Relaxed surfaces of Na14AuCd (P4/mmm)

Miller indices refer to the conventional cell with roughly a = 7.1 Å, c = 10.1 Å. A slab's termination, or an adsorbate's site, needn't be the most stable one. Unless it was free, the lattice is the bulk crystal's, which may come from another functional.

A (001) slab with AuCdNa10 beyond the crystal's formula (2 Au, 2 Cd and 24 Na atoms), relaxed in r2SCAN:
28
Lattice="7.2262 0 0 0 7.2262 0 0 0 28.8018" pbc="T T F"
Na 1.745 1.745 7.386
Na 5.481 1.745 7.386
Na 1.745 5.481 7.386
Na 5.481 5.481 7.386
Au 0 0 9.406
Na 3.613 0 9.473
Na 0 3.613 9.473
Cd 3.613 3.613 9.454
Na 1.747 1.747 11.553
Na 5.479 1.747 11.553
Na 1.747 5.479 11.553
Na 5.479 5.479 11.553
Na 0 0 14.401
Na 3.613 0 14.401
Na 0 3.613 14.401
Na 3.613 3.613 14.401
Na 1.747 1.747 17.248
Na 5.479 1.747 17.248
Na 1.747 5.479 17.248
Na 5.479 5.479 17.248
Na 3.613 0 19.329
Na 0 3.613 19.329
Cd 3.613 3.613 19.348
Au 0 0 19.396
Na 1.745 1.745 21.416
Na 5.481 1.745 21.416
Na 1.745 5.481 21.416
Na 5.481 5.481 21.416

A (001) slab with Na4 beyond the crystal's formula (1 Au, 1 Cd and 18 Na atoms), relaxed in r2SCAN:
20
Lattice="7.2262 0 0 0 7.2262 0 0 0 24.6225" pbc="T T F"
Na 0 0 7.301
Na 3.613 0 7.436
Na 0 3.613 7.436
Na 3.613 3.613 7.628
Na 1.728 1.728 10.222
Na 5.499 1.728 10.222
Na 1.728 5.499 10.222
Na 5.499 5.499 10.222
Au 0 0 12.311
Na 3.613 0 12.311
Na 0 3.613 12.311
Cd 3.613 3.613 12.311
Na 1.728 1.728 14.401
Na 5.499 1.728 14.401
Na 1.728 5.499 14.401
Na 5.499 5.499 14.401
Na 3.613 3.613 16.995
Na 3.613 0 17.187
Na 0 3.613 17.187
Na 0 0 17.322

A (001) slab with Na12 beyond the crystal's formula (1 Au, 1 Cd and 26 Na atoms), relaxed in r2SCAN:
28
Lattice="7.2262 0 0 0 7.2262 0 0 0 30.2457" pbc="T T F"
Na 1.809 1.809 7.446
Na 5.417 1.809 7.446
Na 1.809 5.417 7.446
Na 5.417 5.417 7.446
Na 0 0 10.152
Na 3.613 0 10.219
Na 0 3.613 10.219
Na 3.613 3.613 10.289
Na 1.741 1.741 13.021
Na 5.485 1.741 13.021
Na 1.741 5.485 13.021
Na 5.485 5.485 13.021
Au 0 0 15.123
Na 3.613 0 15.123
Na 0 3.613 15.123
Cd 3.613 3.613 15.123
Na 1.741 1.741 17.224
Na 5.485 1.741 17.224
Na 1.741 5.485 17.224
Na 5.485 5.485 17.224
Na 3.613 0 20.026
Na 0 3.613 20.026
Na 3.613 3.613 19.957
Na 0 0 20.094
Na 1.809 1.809 22.8
Na 5.417 1.809 22.8
Na 1.809 5.417 22.8
Na 5.417 5.417 22.8

A (001) slab with Na22 beyond the crystal's formula (2 Au, 2 Cd and 50 Na atoms), relaxed in r2SCAN:
54
Lattice="7.2262 0 0 0 14.4524 0 0 0 30.2457" pbc="T T F"
Na 1.078 12.878 7.054
Na 4.66 12.28 7.349
Na 2.31 2.04 7.436
Na 1.984 5.749 7.416
Na 5.48 8.539 7.357
Na 1.888 9.368 7.379
Na 5.593 4.639 7.484
Na 6.443 0.486 9.492
Na 7.091 11.099 10.024
Na 2.902 14.158 10.029
Na 0.141 7.39 10.201
Na 0.378 3.784 10.276
Na 3.761 6.984 10.282
Na 3.907 3.416 10.447
Na 3.487 10.545 10.367
Na 5.274 12.758 12.731
Na 1.82 1.651 12.875
Na 5.57 1.659 13.016
Na 1.596 12.724 13.005
Na 1.809 5.46 13.129
Na 5.489 8.982 13.083
Na 5.621 5.398 13.185
Na 1.662 9.037 13.164
Au 0 0 15.123
Na 3.613 0 15.123
Na 0.237 3.245 15.144
Cd 3.662 3.496 15.135
Au 0 7.226 15.123
Na 3.613 7.226 15.123
Cd 3.564 10.956 15.111
Na 6.99 11.207 15.101
Na 5.564 5.415 17.082
Na 5.417 8.993 17.117
Na 1.605 9.055 17.061
Na 5.63 1.729 17.241
Na 1.738 5.47 17.163
Na 1.656 12.793 17.229
Na 5.406 12.802 17.37
Na 1.952 1.695 17.515
Na 3.319 11.037 19.799
Na 3.74 3.908 19.879
Na 7.086 7.062 20.044
Na 3.466 7.469 19.963
Na 6.848 10.669 19.97
Na 4.324 0.294 20.217
Na 0.135 3.353 20.222
Na 0.783 13.966 20.753
Na 5.242 8.703 22.829
Na 1.634 9.813 22.761
Na 4.916 12.413 22.81
Na 2.566 2.172 22.896
Na 5.338 5.085 22.866
Na 1.746 5.913 22.888
Na 6.149 1.574 23.192

A (001) slab with Na26 beyond the crystal's formula (2 Au, 2 Cd and 54 Na atoms), relaxed in r2SCAN:
58
Lattice="7.2262 0 0 0 14.4524 0 0 0 34.425" pbc="T T F"
Na 3.613 0 6.929
Na 1.81 1.801 9.511
Na 5.416 1.801 9.511
Na 1.814 5.391 9.454
Na 5.413 5.391 9.454
Na 1.814 9.061 9.454
Na 5.413 9.061 9.454
Na 1.81 12.651 9.511
Na 5.416 12.651 9.511
Na 0 7.226 12.162
Na 3.613 7.226 12.214
Na 0 0 12.302
Na 0 3.608 12.284
Na 0 10.845 12.284
Na 3.613 0 12.376
Na 3.613 3.601 12.395
Na 3.613 10.852 12.395
Na 1.755 5.508 15.059
Na 5.471 5.508 15.059
Na 1.755 8.944 15.059
Na 5.471 8.944 15.059
Na 1.721 1.77 15.187
Na 5.506 1.77 15.187
Na 1.721 12.683 15.187
Na 5.506 12.683 15.187
Au 0 0 17.212
Na 3.613 0 17.212
Cd 3.613 3.681 17.212
Na 0 3.815 17.212
Au 0 7.226 17.212
Na 3.613 7.226 17.212
Na 0 10.637 17.212
Cd 3.613 10.771 17.212
Na 1.721 1.77 19.238
Na 5.506 1.77 19.238
Na 1.721 12.683 19.238
Na 5.506 12.683 19.238
Na 1.755 5.508 19.366
Na 5.471 5.508 19.366
Na 1.755 8.944 19.366
Na 5.471 8.944 19.366
Na 3.613 0 22.049
Na 3.613 3.601 22.03
Na 3.613 10.852 22.03
Na 0 0 22.123
Na 0 3.608 22.141
Na 0 10.845 22.141
Na 3.613 7.226 22.211
Na 0 7.226 22.263
Na 1.81 1.801 24.914
Na 5.416 1.801 24.914
Na 1.81 12.651 24.914
Na 5.416 12.651 24.914
Na 1.814 5.391 24.971
Na 5.413 5.391 24.971
Na 1.814 9.061 24.971
Na 5.413 9.061 24.971
Na 3.613 0 27.496

A (110) slab (3 Au, 3 Cd and 42 Na atoms), relaxed in r2SCAN+rVV10 with the first 16 atoms held:
48
Lattice="9.8431 0 0 0 10.1167 0 0 0 27.5492" pbc="T T F"
Na 2.82 5.058 12.468
Na 7.024 5.058 12.468
Na 2.82 0 12.635
Na 7.024 0 12.635
Na 0 2.529 12.552
Na 4.922 2.529 12.552
Na 0 7.587 12.552
Na 4.922 7.587 12.552
Na 0 0 15.081
Au 4.922 0 15.081
Na 2.82 2.446 15.081
Na 7.024 2.446 15.081
Na 0 5.058 15.081
Cd 4.922 5.058 15.081
Na 2.82 7.671 15.081
Na 7.024 7.671 15.081
Na 4.922 1.965 7.092
Na 4.922 8.152 7.092
Na 0 2.976 7.306
Na 0 7.141 7.306
Na 2.09 0 7.577
Na 7.753 0 7.577
Na 3.14 5.058 7.708
Na 6.703 5.058 7.708
Cd 4.922 0 9.807
Na 2.907 2.621 9.927
Na 6.936 2.621 9.927
Na 2.907 7.496 9.927
Na 6.936 7.496 9.927
Na 0 5.058 10.083
Na 0 0 10.219
Au 4.922 5.058 10.255
Na 2.756 0 17.566
Na 7.087 0 17.566
Na 4.922 2.606 17.604
Na 2.597 5.058 17.611
Na 7.246 5.058 17.611
Na 4.922 7.51 17.604
Na 0 2.473 17.8
Na 0 7.644 17.8
Au 4.922 5.058 19.44
Cd 4.922 0 19.883
Na 0 0 20.388
Na 3.081 2.798 20.428
Na 6.762 2.798 20.428
Na 0 5.058 20.357
Na 3.081 7.319 20.428
Na 6.762 7.319 20.428

A (101) slab (2 Au, 2 Cd and 28 Na atoms), relaxed in r2SCAN+rVV10 with the first 16 atoms held:
32
Lattice="7.1536 0 0 0 12.168 0 0 0 23.9219" pbc="T T F"
Na 1.729 0.459 10.208
Na 5.424 0.459 10.208
Na 0 3.757 10.467
Na 3.577 3.757 10.467
Na 0 9.841 10.467
Cd 3.577 9.841 10.467
Na 1.729 7.054 10.725
Na 5.424 7.054 10.725
Na 1.729 10.455 13.197
Na 5.424 10.455 13.197
Na 0 1.654 13.36
Na 3.577 1.654 13.36
Au 0 7.738 13.36
Na 3.577 7.738 13.36
Na 1.729 5.021 13.523
Na 5.424 5.021 13.523
Na 1.648 2.442 7.35
Na 5.506 2.442 7.35
Na 3.577 11.867 7.477
Na 0 5.873 7.558
Na 3.577 5.904 7.627
Na 1.7 9.252 7.703
Na 5.454 9.252 7.703
Au 0 11.901 7.971
Na 1.715 8.207 15.936
Na 5.438 8.207 15.936
Cd 3.577 5.4 16.074
Na 3.577 11.441 16.241
Na 0 11.557 16.323
Na 1.877 2.604 16.474
Na 5.277 2.604 16.474
Na 0 5.446 16.644

A (111) slab (3 Au, 3 Cd and 42 Na atoms), relaxed in r2SCAN+rVV10 with the first 20 atoms held:
48
Lattice="10.1167 0 0 5.0583 11.0667 0 0 0 28.3171" pbc="T T F"
Na 2.529 0.909 11.909
Na 7.587 0.909 11.909
Na 5.058 6.443 11.909
Na 10.117 6.443 11.909
Na 5.058 2.817 12.796
Na 10.117 2.741 12.944
Na 7.504 8.95 13.198
Na 12.729 8.95 13.198
Na 2.529 5.287 14.159
Na 7.587 5.287 14.159
Au 5.058 10.82 14.159
Cd 10.117 10.82 14.159
Na 2.446 1.623 15.119
Na 7.671 1.623 15.119
Na 5.058 7.833 15.373
Na 10.117 7.756 15.521
Na 5.058 4.131 16.408
Na 10.117 4.131 16.408
Na 7.587 9.664 16.408
Na 12.646 9.664 16.408
Na 1.772 3.243 6.897
Na 8.345 3.243 6.897
Na 5.058 4.15 8.17
Na 2.9 0.536 8.572
Na 7.217 0.536 8.572
Na 10.117 5.631 8.615
Na 7.226 7.686 9.406
Na 13.008 7.686 9.406
Cd 10.117 2.271 9.55
Au 5.058 1.87 10.114
Na 2.652 3.936 10.461
Na 7.465 3.936 10.461
Na 10.117 9.929 10.84
Na 5.058 10.223 10.913
Na 10.117 0.518 17.157
Na 5.058 0.386 17.591
Na 7.62 6.587 17.776
Na 12.613 6.587 17.776
Au 10.117 8.415 18.236
Cd 5.058 8.661 18.517
Na 2.402 2.87 18.891
Na 7.714 2.87 18.891
Na 7.973 9.41 19.949
Na 12.261 9.41 19.949
Na 10.117 5.985 20.026
Na 5.058 5.811 20.123
Na 10.117 0.338 20.561
Na 5.058 1.516 21.002

A (001) slab (2 Au, 2 Cd and 28 Na atoms), relaxed in r2SCAN+rVV10 with the first 12 atoms held:
32
Lattice="7.1536 0 0 0 7.1536 0 0 0 31.6866" pbc="T T F"
Au 0 0 12.332
Na 3.577 0 12.332
Na 0 3.577 12.332
Cd 3.577 3.577 12.332
Na 1.729 1.729 14.434
Na 5.424 1.729 14.434
Na 1.729 5.424 14.434
Na 5.424 5.424 14.434
Na 0 0 17.253
Na 3.577 0 17.253
Na 0 3.577 17.253
Na 3.577 3.577 17.253
Na 0 0 7.274
Na 3.577 0 7.393
Na 0 3.577 7.393
Na 3.577 3.577 7.579
Na 1.716 1.716 10.208
Na 5.438 1.716 10.208
Na 1.716 5.438 10.208
Na 5.438 5.438 10.208
Na 1.731 1.731 20.073
Na 5.422 1.731 20.073
Na 1.731 5.422 20.073
Na 5.422 5.422 20.073
Au 0 0 22.24
Na 3.577 0 22.169
Na 0 3.577 22.169
Cd 3.577 3.577 22.208
Na 1.731 1.731 24.276
Na 5.422 1.731 24.276
Na 1.731 5.422 24.276
Na 5.422 5.422 24.276

A (212) slab (4 Au, 4 Cd and 56 Na atoms), relaxed in r2SCAN+rVV10 with the first 24 atoms held:
64
Lattice="12.168 0 0 -4.2056 15.4331 0 0 0 25.4607" pbc="T T F"
Na 1.654 5.424 10.892
Au 7.738 5.424 10.892
Na -0.449 13.141 10.892
Na 5.635 13.141 10.892
Na 8.422 11.441 11.301
Na 10.455 3.76 11.389
Na 5.021 3.882 11.692
Na 2.849 11.635 11.78
Na 1.654 2.109 12.233
Na 7.738 2.109 12.233
Na -0.449 9.825 12.233
Cd 5.635 9.825 12.233
Na 8.422 8.016 12.686
Na 10.455 0.335 12.775
Na 5.021 0.457 13.077
Na 2.849 8.21 13.166
Na -0.449 6.509 13.574
Na 5.635 6.509 13.574
Na -2.552 14.226 13.574
Au 3.532 14.226 13.574
Na 8.422 4.809 13.983
Na 6.25 12.561 14.072
Na 0.815 12.684 14.374
Na 2.849 5.003 14.463
Na -2.323 13.866 7.303
Na 5.899 14.341 7.589
Na 10.168 3.894 7.874
Na 7.284 6.049 7.979
Na 1.642 12.641 8.068
Na 3.806 4.525 8.161
Na -1.66 10.69 8.514
Na 0.766 2.226 8.672
Na 4.911 10.831 8.702
Au 7.713 12.171 8.65
Na 7.22 2.879 9.095
Na 4.032 0.929 9.404
Na 7.603 9.143 9.36
Na 1.736 8.861 9.469
Cd 9.982 1.14 9.769
Na -1.849 6.917 9.995
Na -3.691 14.684 10.155
Na 5.114 7.161 10.387
Na 3.009 14.881 10.504
Na -2.566 10.753 14.936
Na 3.55 10.761 14.969
Cd 5.708 3.164 15.064
Na 8.372 1.131 15.241
Na -0.648 3.343 15.237
Na 6.27 9.089 15.448
Na 2.64 1.631 15.564
Au 3.527 7.721 15.833
Na 0.692 9.101 16.003
Na 9.495 7.248 16.471
Na 7.506 15.224 16.455
Na 1.367 15.381 16.588
Na 4.201 13.49 16.688
Na 5.597 6.077 16.993
Cd 1.45 11.982 17.318
Na -1.493 13.3 17.286
Na 8.103 3.617 17.425
Na 1.602 6.014 17.365
Na 7.22 11.608 17.668
Na 4.397 3.07 18.056
Na 3.634 9.547 18.143

A (311) slab (5 Au, 5 Cd and 70 Na atoms), relaxed in r2SCAN+rVV10 with the first 30 atoms held:
80
Lattice="12.168 0 0 0.4488 18.7764 0 0 0 25.7707" pbc="T T F"
Na 11.709 16.571 10.805
Na 5.47 7.316 10.878
Na 3.981 1.413 11.312
Na 10.065 1.413 11.312
Na 4.206 10.801 11.312
Na 10.29 10.801 11.312
Na 2.942 14.286 11.747
Na 8.87 5.031 11.819
Na 9.675 13.984 11.871
Na 3.298 4.553 12.016
Na 2.103 8.126 12.415
Au 8.187 8.126 12.415
Cd 2.327 17.514 12.415
Na 8.411 17.514 12.415
Na 0.908 11.699 12.813
Na 6.698 2.268 12.958
Na 7.503 11.221 13.01
Na 1.264 1.966 13.082
Na 6.084 5.451 13.517
Na 12.168 5.451 13.517
Na 6.308 14.839 13.517
Na 12.392 14.839 13.517
Na 10.904 8.936 13.951
Na 5.114 18.457 14.024
Na 5.47 8.634 14.076
Na 11.709 17.979 14.221
Au 3.981 2.776 14.619
Na 10.065 2.776 14.619
Na 4.206 12.164 14.619
Cd 10.29 12.164 14.619
Na 5.43 16.522 7.287
Na 11.979 14.999 7.72
Na 5.171 5.934 7.793
Na 10.695 18.718 7.917
Na 4.436 9.692 7.998
Na 3.752 2.844 8.299
Na 8.685 3.357 8.454
Cd 10.661 9.162 8.451
Na 10.075 12.437 8.521
Na 2.896 13.259 8.47
Na 1.541 7.325 8.749
Au 4.27 18.725 8.821
Na 8.439 6.755 8.863
Na 8.595 16.031 9.045
Na 2.405 16.499 9.177
Na 6.653 0.733 9.259
Na 0.994 10.814 9.423
Na 1.09 0.786 9.707
Na 7.595 9.785 9.826
Na 6.366 13.326 9.863
Na 12.176 4.193 9.952
Cd 6.14 4.099 10.269
Au 12.452 13.616 10.383
Na 5.28 16.824 10.813
Na 10.896 7.508 11.019
Na 8.898 6.264 14.976
Na 3.1 15.53 15.109
Na 3.277 5.749 15.29
Na 9.622 15.418 15.35
Na 8.158 9.336 15.725
Na 7.802 0.129 15.799
Na 2.182 18.533 15.785
Na 2.102 9.422 15.853
Na 6.406 3.708 16.349
Na 0.831 13.08 16.288
Au 12.507 16.051 16.267
Na 1.475 3.182 16.408
Cd 6.072 6.835 16.452
Na 7.634 12.71 16.538
Na 11.994 6.708 16.95
Na 6.106 16.228 17.091
Na 4.373 1.234 17.248
Na 10.837 10.554 17.44
Na 11.32 18.374 17.682
Na 5.241 9.515 17.79
Na 4.079 13.114 17.985
Na 10.807 14.69 18.322
Na 8.294 6.92 18.537
Na 2.228 16.297 18.484
Na 4.094 5.761 18.592

A (302) slab (5 Au, 5 Cd and 70 Na atoms), relaxed in r2SCAN+rVV10 with the first 30 atoms held:
80
Lattice="7.1536 0 0 0 32.8126 0 0 0 25.2367" pbc="T T F"
Na 0 11.728 10.956
Cd 3.577 11.728 10.956
Na 0 28.134 10.956
Na 3.577 28.134 10.956
Na 1.729 24.791 11.389
Na 5.424 24.791 11.389
Na 1.729 9.03 11.702
Na 5.424 9.03 11.702
Na 0 5.739 12.029
Na 3.577 5.739 12.029
Au 0 22.145 12.029
Na 3.577 22.145 12.029
Na 1.729 2.448 12.356
Na 5.424 2.448 12.356
Na 1.729 19.5 12.669
Na 5.424 19.5 12.669
Na 0 16.157 13.102
Na 3.577 16.157 13.102
Na 0 32.563 13.102
Cd 3.577 32.563 13.102
Na 1.729 12.814 13.535
Na 5.424 12.814 13.535
Na 1.729 29.866 13.848
Na 5.424 29.866 13.848
Au 0 10.168 14.175
Na 3.577 10.168 14.175
Na 0 26.574 14.175
Na 3.577 26.574 14.175
Na 1.729 23.283 14.502
Na 5.424 23.283 14.502
Na 1.642 0.6 7.533
Na 5.512 0.6 7.533
Na 0 29.885 7.589
Na 3.577 13.87 7.654
Na 3.577 30.072 7.663
Na 1.874 26.643 8.098
Na 5.279 26.643 8.098
Na 1.788 10.865 8.315
Na 5.366 10.865 8.315
Au 0 13.253 8.41
Na 0 23.766 8.515
Na 0 7.421 8.81
Na 3.577 7.466 8.878
Cd 3.577 23.901 8.96
Na 1.662 3.874 9.136
Na 5.491 3.874 9.136
Na 0 17.575 9.576
Na 1.719 21.117 9.577
Na 5.434 21.117 9.577
Na 3.577 17.775 9.812
Na 3.577 1.197 10.121
Au 0 1.289 10.075
Na 1.792 14.49 10.374
Na 5.361 14.49 10.374
Na 1.699 31.429 10.49
Na 5.454 31.429 10.49
Na 1.607 7.57 14.727
Na 5.546 7.57 14.727
Na 0 20.638 15.038
Cd 3.577 20.535 15.163
Na 0 4.22 15.29
Na 1.712 0.896 15.721
Na 5.441 0.896 15.721
Na 3.577 4.732 15.937
Au 0 31.018 15.914
Na 1.856 17.837 16.076
Na 5.298 17.837 16.076
Na 3.577 14.219 16.368
Na 0 14.363 16.402
Na 3.577 31.136 16.395
Na 1.658 10.662 16.746
Na 5.495 10.662 16.746
Na 1.647 28.418 16.984
Na 5.507 28.418 16.984
Cd 3.577 7.93 17.106
Na 3.577 24.95 17.349
Na 0 24.872 17.415
Na 1.86 21.484 17.743
Na 5.293 21.484 17.743
Na 0 7.289 17.808

A (203) slab (5 Au, 5 Cd and 70 Na atoms), relaxed in r2SCAN+rVV10 with the first 28 atoms held:
80
Lattice="7.1536 0 0 0 29.1222 0 0 0 27.5894" pbc="T T F"
Na 1.729 24.482 12.246
Na 5.424 24.482 12.246
Na 1.729 9.834 12.325
Na 5.424 9.834 12.325
Na 0 12.616 12.626
Cd 3.577 12.616 12.626
Au 0 27.178 12.626
Na 3.577 27.178 12.626
Na 1.729 15.399 12.926
Na 5.424 15.399 12.926
Na 1.729 0.751 13.006
Na 5.424 0.751 13.006
Na 0 4.018 13.835
Na 3.577 4.018 13.835
Na 0 18.579 13.835
Na 3.577 18.579 13.835
Na 1.729 7.285 14.664
Na 5.424 7.285 14.664
Na 1.729 21.759 14.743
Na 5.424 21.759 14.743
Au 0 9.981 15.043
Na 3.577 9.981 15.043
Na 0 24.542 15.043
Cd 3.577 24.542 15.043
Na 1.729 27.324 15.344
Na 5.424 27.324 15.344
Na 1.729 12.676 15.423
Na 5.424 12.676 15.423
Na 1.703 0.669 7.449
Na 5.451 0.669 7.449
Na 3.577 3.252 7.802
Na 1.648 5.966 8.128
Na 5.506 5.966 8.128
Au 0 3.218 8.288
Na 0 9.315 8.964
Na 3.577 9.344 9.037
Na 0 23.803 8.965
Na 3.577 23.917 9.077
Na 1.699 12.596 9.794
Na 5.455 12.596 9.794
Na 1.708 27.073 9.908
Na 5.446 27.073 9.908
Na 3.577 15.196 10.094
Cd 3.577 0.71 10.204
Na 0 0.801 10.236
Na 1.653 17.905 10.502
Na 5.5 17.905 10.502
Na 1.792 3.524 10.639
Na 5.361 3.524 10.639
Au 0 15.129 10.581
Na 0 6.672 11.365
Na 3.577 6.7 11.387
Na 0 21.216 11.393
Na 3.577 21.2 11.414
Na 3.577 1.268 16.236
Na 3.577 15.965 16.232
Na 0 1.381 16.287
Na 0 15.881 16.277
Na 1.874 4.422 17.133
Na 5.28 4.422 17.133
Cd 3.577 7.235 17.259
Na 1.618 19.239 17.271
Na 5.536 19.239 17.271
Au 0 22.029 17.315
Na 3.577 21.955 17.293
Na 1.723 9.993 17.681
Na 5.431 9.993 17.681
Na 0 7.19 17.755
Na 1.713 24.587 17.881
Na 5.44 24.587 17.881
Na 3.577 27.697 18.509
Na 3.577 13.107 18.599
Na 0 27.879 18.631
Na 0 13.159 18.764
Na 1.867 16.296 19.473
Na 5.286 16.296 19.473
Cd 3.577 19.075 19.776
Na 1.69 21.773 19.932
Na 5.464 21.773 19.932
Na 0 18.895 20.769

A (101) slab (4 Au, 4 Cd and 56 Na atoms), relaxed in r2SCAN+rVV10 with the first 16 atoms held:
64
Lattice="7.1536 0 0 0 24.3359 0 0 0 26.3935" pbc="T T F"
Na 1.729 0.459 13.197
Na 5.424 0.459 13.197
Na 1.729 12.627 13.197
Na 5.424 12.627 13.197
Na 0 3.757 13.455
Na 3.577 3.757 13.455
Na 0 9.841 13.455
Cd 3.577 9.841 13.455
Na 0 15.925 13.455
Na 3.577 15.925 13.455
Na 0 22.009 13.455
Cd 3.577 22.009 13.455
Na 1.729 7.054 13.714
Na 5.424 7.054 13.714
Na 1.729 19.222 13.714
Na 5.424 19.222 13.714
Na 0 2.182 6.893
Na 1.875 5.064 7.505
Na 5.279 5.064 7.505
Na 0 15.856 7.539
Na 0 8.446 7.57
Na 3.577 20.46 7.564
Na 3.577 8.589 7.657
Na 0 20.091 7.68
Cd 3.577 2.195 7.767
Na 1.652 12.119 8.036
Na 5.502 12.119 8.036
Cd 3.577 14.914 8.059
Na 1.687 23.724 8.083
Na 5.466 23.724 8.083
Na 3.577 17.723 9.893
Na 1.632 2.466 10.262
Na 5.521 2.466 10.262
Na 0 5.975 10.512
Na 1.617 14.614 10.488
Na 5.537 14.614 10.488
Na 3.577 5.985 10.601
Na 0 18.026 10.595
Na 1.701 9.317 10.661
Na 5.453 9.317 10.661
Na 3.577 11.893 10.684
Na 1.744 21.337 10.695
Na 5.409 21.337 10.695
Na 3.577 24.081 10.701
Au 0 11.93 10.753
Au 0 24.016 10.757
Au 0 19.953 15.953
Na 3.577 7.855 16.093
Au 0 7.774 16.167
Na 1.695 22.592 16.228
Na 5.459 22.592 16.228
Na 3.577 1.564 16.265
Na 1.693 10.459 16.291
Na 5.461 10.459 16.291
Na 3.577 13.806 16.301
Na 0 1.633 16.359
Na 0 13.829 16.373
Na 3.577 19.984 16.427
Na 1.655 5.08 16.623
Na 5.499 5.08 16.623
Na 1.642 17.243 16.555
Na 5.511 17.243 16.555
Na 1.657 7.904 18.748
Na 5.497 7.904 18.748

A (203) slab (5 Au, 5 Cd and 70 Na atoms), relaxed in r2SCAN+rVV10 with the first 32 atoms held:
80
Lattice="7.1536 0 0 0 29.1222 0 0 0 28.4981" pbc="T T F"
Na 0 9.29 12.246
Na 3.577 9.29 12.246
Na 0 23.851 12.246
Na 3.577 23.851 12.246
Na 1.729 12.557 13.075
Na 5.424 12.557 13.075
Na 1.729 27.031 13.154
Na 5.424 27.031 13.154
Na 0 0.691 13.455
Cd 3.577 0.691 13.455
Au 0 15.252 13.455
Na 3.577 15.252 13.455
Na 1.729 3.473 13.755
Na 5.424 3.473 13.755
Na 1.729 17.948 13.835
Na 5.424 17.948 13.835
Na 0 6.654 14.664
Na 3.577 6.654 14.664
Na 0 21.215 14.664
Na 3.577 21.215 14.664
Na 1.729 24.482 15.493
Na 5.424 24.482 15.493
Na 1.729 9.834 15.572
Na 5.424 9.834 15.572
Na 0 12.616 15.872
Cd 3.577 12.616 15.872
Au 0 27.178 15.872
Na 3.577 27.178 15.872
Na 1.729 15.399 16.173
Na 5.424 15.399 16.173
Na 1.729 0.751 16.252
Na 5.424 0.751 16.252
Na 0 0.086 7.454
Na 3.577 0.223 7.553
Na 0 6.259 7.762
Na 1.686 3.367 8.546
Na 5.467 3.367 8.546
Cd 3.577 6.104 8.732
Na 1.863 8.882 9.023
Na 5.291 8.882 9.023
Na 0 12.016 9.758
Na 0 26.404 9.76
Na 3.577 12.099 9.873
Na 3.577 26.54 9.867
Na 1.712 0.566 10.647
Na 5.441 0.566 10.647
Na 1.729 15.201 10.804
Na 5.425 15.201 10.804
Na 0 17.986 10.776
Au 0 3.178 11.221
Na 3.577 3.206 11.175
Na 1.621 5.947 11.234
Na 5.532 5.947 11.234
Cd 3.577 17.964 11.231
Na 1.867 20.777 11.344
Na 5.286 20.777 11.344
Na 0 3.986 17.125
Na 3.577 4.012 17.057
Na 3.577 18.544 17.116
Na 0 18.572 17.134
Na 1.794 21.733 17.85
Na 5.36 21.733 17.85
Au 0 10.106 17.912
Na 1.651 7.333 17.968
Na 5.502 7.333 17.968
Na 0 24.476 18.252
Cd 3.577 24.556 18.297
Na 3.577 10.033 18.413
Na 1.712 27.309 18.584
Na 5.441 27.309 18.584
Na 1.7 12.637 18.701
Na 5.454 12.637 18.701
Na 0 15.924 19.532
Na 3.577 15.892 19.463
Au 0 22.02 20.196
Na 1.647 19.272 20.359
Na 5.507 19.272 20.359
Na 3.577 21.982 20.684
Na 1.7 24.555 21.037
Na 5.454 24.555 21.037

A (111) slab (3 Au, 3 Cd and 42 Na atoms), relaxed in r2SCAN+rVV10 with the first 18 atoms held:
48
Lattice="10.1167 0 0 5.0583 11.0667 0 0 0 28.1688" pbc="T T F"
Na 5.058 7.833 11.761
Na 10.117 7.756 11.909
Na 5.058 4.131 12.796
Na 10.117 4.131 12.796
Na 7.587 9.664 12.796
Na 12.646 9.664 12.796
Na 10.117 0.505 13.682
Na 5.058 0.429 13.831
Na 7.671 6.638 14.084
Na 12.562 6.638 14.084
Na 2.529 2.975 15.045
Na 7.587 2.975 15.045
Cd 5.058 8.508 15.045
Au 10.117 8.508 15.045
Na 7.671 10.378 16.006
Na 12.562 10.378 16.006
Na 10.117 5.52 16.26
Na 5.058 5.444 16.408
Na 5.058 10.419 7.621
Na 3.271 0.777 7.813
Na 6.846 0.777 7.813
Na 5.058 6.665 8.125
Na 10.117 8.123 8.143
Na 10.117 2.48 9.157
Na 5.058 3.185 9.501
Na 7.31 9.198 9.656
Na 12.923 9.198 9.656
Na 7.853 5.448 10.308
Na 12.38 5.448 10.308
Cd 10.117 10.792 10.403
Au 5.058 10.817 10.76
Na 2.435 1.596 11.324
Na 7.682 1.596 11.324
Na 10.117 1.726 17.395
Na 7.477 7.354 17.408
Na 12.756 7.354 17.408
Na 5.058 1.932 17.48
Na 10.117 9.261 18.155
Na 5.058 9.239 18.559
Na 2.46 4.269 18.816
Na 7.656 4.269 18.816
Au 5.058 6.224 19.139
Cd 10.117 6.337 19.295
Na 2.749 0.458 19.855
Na 7.368 0.458 19.855
Na 7.296 7.313 20.786
Na 12.937 7.313 20.786
Na 5.058 3.847 20.929
